Relaxed structures from a DFT study of interstitial C at the asymmetric 52.2° grain boundary (3 -4 0)/(2 -11 10) (Σ75) in bcc Mo

They can include metastable forms and reference structures, such as a clean host or a free molecule. Learned potentials proposed many of the starting structures, and made any amorphous part.

The boundary with its guests taken out again (Mo294), relaxed in r2SCAN:
294
Lattice="9.4523 0 -0.0082 -3.1508 15.7539 -0.0018 2.8282 -1.0549 31.339" pbc="T T T"
Mo -1.575 7.877 0
Mo 1.575 7.876 0.005
Mo 4.699 7.869 -0.003
Mo 0.03 5.672 0.308
Mo 3.179 5.676 0.3
Mo 6.327 5.672 0.3
Mo 1.614 3.466 0.607
Mo 4.763 3.466 0.61
Mo 7.914 3.464 0.617
Mo 0.013 1.252 0.932
Mo 3.171 1.252 0.928
Mo 6.312 1.252 0.932
Mo -1.594 14.808 1.268
Mo 1.553 14.809 1.284
Mo 4.701 14.809 1.274
Mo -0.043 12.622 1.591
Mo 3.103 12.613 1.603
Mo 6.255 12.62 1.588
Mo -1.621 10.402 1.889
Mo 1.537 10.403 1.91
Mo 4.683 10.407 1.904
Mo 0.005 8.179 2.204
Mo 3.152 8.18 2.218
Mo 6.288 8.177 2.206
Mo 1.618 5.975 2.532
Mo 4.764 5.991 2.527
Mo 7.919 5.981 2.524
Mo 0.06 3.797 2.805
Mo 3.213 3.804 2.795
Mo 6.364 3.805 2.801
Mo 1.621 1.565 3.086
Mo 4.77 1.565 3.11
Mo 7.906 1.554 3.114
Mo -0.042 15.106 3.521
Mo 3.093 15.111 3.531
Mo 6.252 15.109 3.495
Mo -1.658 12.945 3.795
Mo 1.489 12.974 3.837
Mo 4.639 12.963 3.812
Mo 3.067 10.718 4.094
Mo 6.211 10.746 4.068
Mo -0.084 10.753 4.056
Mo 7.845 8.473 4.341
Mo 1.61 8.452 4.404
Mo 4.704 8.487 4.426
Mo 0.088 6.243 4.807
Mo 3.238 6.275 4.782
Mo 6.393 6.255 4.779
Mo 1.718 4.095 5.023
Mo 4.865 4.124 5.003
Mo 8.017 4.109 5.025
Mo 0.136 1.881 5.162
Mo 3.281 1.891 5.174
Mo 6.41 1.899 5.2
Mo -1.737 15.41 5.725
Mo 4.504 15.371 5.858
Mo 1.375 15.389 6.048
Mo 2.902 13.232 6.112
Mo -0.239 13.256 6.136
Mo 6.102 13.32 6.101
Mo 1.394 11.014 6.201
Mo 4.555 11.104 6.212
Mo 7.669 11.068 6.208
Mo -0.095 8.786 6.317
Mo 6.264 8.747 6.456
Mo 3.185 8.735 6.648
Mo 4.956 6.556 7.121
Mo 8.217 1.899 7.213
Mo 3.468 4.298 7.216
Mo 1.809 6.387 7.227
Mo 8.13 6.584 7.201
Mo 1.984 1.899 7.263
Mo 5.122 2.179 7.328
Mo 0.292 4.175 7.25
Mo 6.652 4.409 7.285
Mo 1.092 8.805 8.388
Mo 7.853 9.464 8.426
Mo 5.224 10.165 8.451
Mo 2.648 11.051 8.45
Mo -0.04 11.686 8.495
Mo 6.786 12.393 8.501
Mo 4.202 13.223 8.491
Mo 1.491 13.912 8.582
Mo -1.149 14.685 8.584
Mo 5.683 15.405 8.72
Mo 6.172 0.312 8.93
Mo 3.478 1.021 9.202
Mo 0.715 1.917 9.391
Mo 7.559 2.718 9.445
Mo 2.29 4.108 9.533
Mo 4.94 3.391 9.558
Mo 9.13 4.919 9.649
Mo 6.506 5.619 9.7
Mo 3.93 6.298 9.694
Mo 1.379 6.962 10.094
Mo 8.246 7.724 10.19
Mo 5.622 8.42 10.225
Mo 3.065 9.213 10.398
Mo 0.436 10.013 10.58
Mo 7.26 10.719 10.632
Mo 4.641 11.456 10.672
Mo 2.013 12.218 10.747
Mo -0.641 12.94 10.796
Mo 6.191 13.674 10.857
Mo 3.557 14.398 10.958
Mo 0.9 15.092 11.089
Mo 1.395 0.076 11.224
Mo 8.192 0.81 11.334
Mo 5.565 1.54 11.451
Mo 2.92 2.278 11.584
Mo 9.738 3.04 11.7
Mo 7.109 3.774 11.788
Mo 4.477 4.513 11.858
Mo 1.878 5.227 11.983
Mo 8.696 5.962 12.116
Mo 6.088 6.692 12.188
Mo 3.496 7.438 12.312
Mo 0.882 8.177 12.467
Mo 7.71 8.918 12.562
Mo 5.117 9.652 12.657
Mo 2.518 10.403 12.765
Mo -0.122 11.155 12.869
Mo 6.697 11.892 12.949
Mo 4.078 12.618 13.033
Mo 1.44 13.347 13.131
Mo -1.202 14.083 13.228
Mo 5.612 14.806 13.329
Mo 6.124 -0.223 13.438
Mo 3.491 0.511 13.552
Mo 10.297 1.24 13.66
Mo 7.661 1.973 13.767
Mo 5.035 2.71 13.875
Mo 2.413 3.447 13.979
Mo 9.235 4.183 14.087
Mo 6.606 4.917 14.193
Mo 4 5.656 14.292
Mo 1.387 6.391 14.413
Mo 8.215 7.127 14.523
Mo 5.602 7.869 14.629
Mo 2.999 8.611 14.74
Mo 0.377 9.353 14.85
Mo 7.202 10.091 14.957
Mo 4.588 10.83 15.057
Mo 1.966 11.566 15.16
Mo -0.666 12.301 15.26
Mo 6.155 13.033 15.361
Mo 3.522 13.764 15.46
Mo 0.888 14.493 15.564
Mo 7.702 15.222 15.661
Mo 8.215 0.197 15.777
Mo 5.581 0.926 15.881
Mo 2.948 1.657 15.98
Mo 9.769 2.389 16.081
Mo 7.136 3.123 16.182
Mo 4.515 3.86 16.284
Mo 1.9 4.599 16.385
Mo 8.725 5.337 16.491
Mo 6.104 6.079 16.601
Mo 3.501 6.821 16.712
Mo 0.888 7.563 16.818
Mo 7.716 8.299 16.928
Mo 5.103 9.034 17.049
Mo 2.496 9.772 17.148
Mo -0.132 10.507 17.254
Mo 6.689 11.243 17.362
Mo 4.068 11.98 17.467
Mo 1.442 12.717 17.574
Mo -1.194 13.45 17.681
Mo 5.611 14.178 17.79
Mo 2.979 14.913 17.903
Mo 3.491 -0.116 18.012
Mo 10.304 0.607 18.113
Mo 7.663 1.343 18.21
Mo 5.024 2.072 18.308
Mo 2.405 2.798 18.392
Mo 9.224 3.535 18.472
Mo 6.585 4.287 18.576
Mo 3.986 5.038 18.684
Mo 1.393 5.772 18.779
Mo 8.221 6.513 18.874
Mo 5.607 7.252 19.029
Mo 3.015 7.998 19.153
Mo 0.407 8.728 19.225
Mo 7.225 9.463 19.358
Mo 4.626 10.176 19.483
Mo 1.994 10.916 19.553
Mo -0.635 11.649 19.641
Mo 6.183 12.412 19.757
Mo 3.537 13.15 19.89
Mo 0.911 13.88 20.007
Mo 7.708 14.614 20.117
Mo 8.203 -0.402 20.253
Mo 5.545 0.292 20.384
Mo 2.912 1.016 20.484
Mo 9.744 1.75 20.545
Mo 7.09 2.472 20.594
Mo 4.461 3.234 20.669
Mo 1.842 3.971 20.709
Mo 8.667 4.677 20.761
Mo 6.038 5.477 20.944
Mo 3.481 6.27 21.117
Mo 0.857 6.966 21.151
Mo 7.723 7.728 21.247
Mo 5.172 8.392 21.647
Mo 2.596 9.071 21.641
Mo -0.027 9.771 21.692
Mo 6.812 10.582 21.808
Mo 4.162 11.299 21.783
Mo 1.543 11.972 21.897
Mo 8.387 12.773 21.95
Mo 5.624 13.669 22.139
Mo 2.931 14.377 22.412
Mo 3.419 -0.715 22.621
Mo 10.252 0.005 22.757
Mo 7.611 0.778 22.759
Mo 2.316 2.297 22.84
Mo 9.143 3.004 22.846
Mo 4.901 1.467 22.85
Mo 6.455 3.639 22.891
Mo 3.878 4.525 22.89
Mo 1.249 5.226 22.915
Mo 8.011 5.885 22.953
Mo 3.98 12.51 24.014
Mo 0.973 8.106 24.14
Mo 7.293 8.303 24.114
Mo 2.451 10.281 24.056
Mo 5.634 10.392 24.125
Mo 8.81 10.515 24.091
Mo 0.886 12.791 24.128
Mo 7.119 12.791 24.079
Mo 4.146 8.134 24.22
Mo 5.917 5.954 24.693
Mo 2.838 5.943 24.885
Mo 9.198 5.904 25.024
Mo 1.434 3.622 25.133
Mo 4.548 3.586 25.129
Mo 7.708 3.676 25.14
Mo 3.001 1.37 25.24
Mo 9.341 1.434 25.205
Mo 6.201 1.457 25.229
Mo 7.727 -0.699 25.293
Mo 4.599 -0.681 25.483
Mo 10.839 -0.721 25.616
Mo 2.693 12.791 26.141
Mo 5.821 12.799 26.167
Mo 8.967 12.809 26.179
Mo 1.086 10.581 26.316
Mo 4.238 10.566 26.338
Mo 7.385 10.595 26.318
Mo 9.015 8.447 26.534
Mo 2.71 8.435 26.562
Mo 5.864 8.415 26.559
Mo 4.399 6.202 26.915
Mo 7.492 6.238 26.937
Mo 1.258 6.217 27.001
Mo 6.036 3.972 27.247
Mo 2.892 3.944 27.273
Mo 9.187 3.937 27.285
Mo 4.463 1.727 27.529
Mo 7.614 1.716 27.504
Mo 10.761 1.745 27.546
Mo 2.85 -0.419 27.847
Mo 6.01 -0.421 27.811
Mo 9.145 -0.416 27.82
Mo 1.196 13.136 28.227
Mo 4.332 13.125 28.231
Mo 7.481 13.125 28.255
Mo 2.739 10.885 28.54
Mo 5.889 10.886 28.547
Mo 9.043 10.893 28.537
Mo 1.184 8.708 28.817
Mo 4.339 8.699 28.814
Mo 7.485 8.715 28.809
Mo 2.815 6.512 29.136
Mo 5.95 6.51 29.123
Mo 9.098 6.511 29.137
Mo 4.42 4.283 29.437
Mo 7.565 4.287 29.431
Mo 10.723 4.287 29.452
Mo 6 2.076 29.738
Mo 2.848 2.07 29.753
Mo 9.146 2.068 29.75
Mo 4.402 -0.12 30.067
Mo 7.549 -0.119 30.057
Mo 10.696 -0.118 30.073
Mo 2.791 13.438 30.409
Mo 5.932 13.438 30.413
Mo 9.089 13.438 30.409
Mo 1.189 11.226 30.725
Mo 4.34 11.224 30.731
Mo 7.488 11.224 30.735
Mo 2.775 9.018 31.041
Mo 5.924 9.014 31.041
Mo 9.073 9.018 31.033
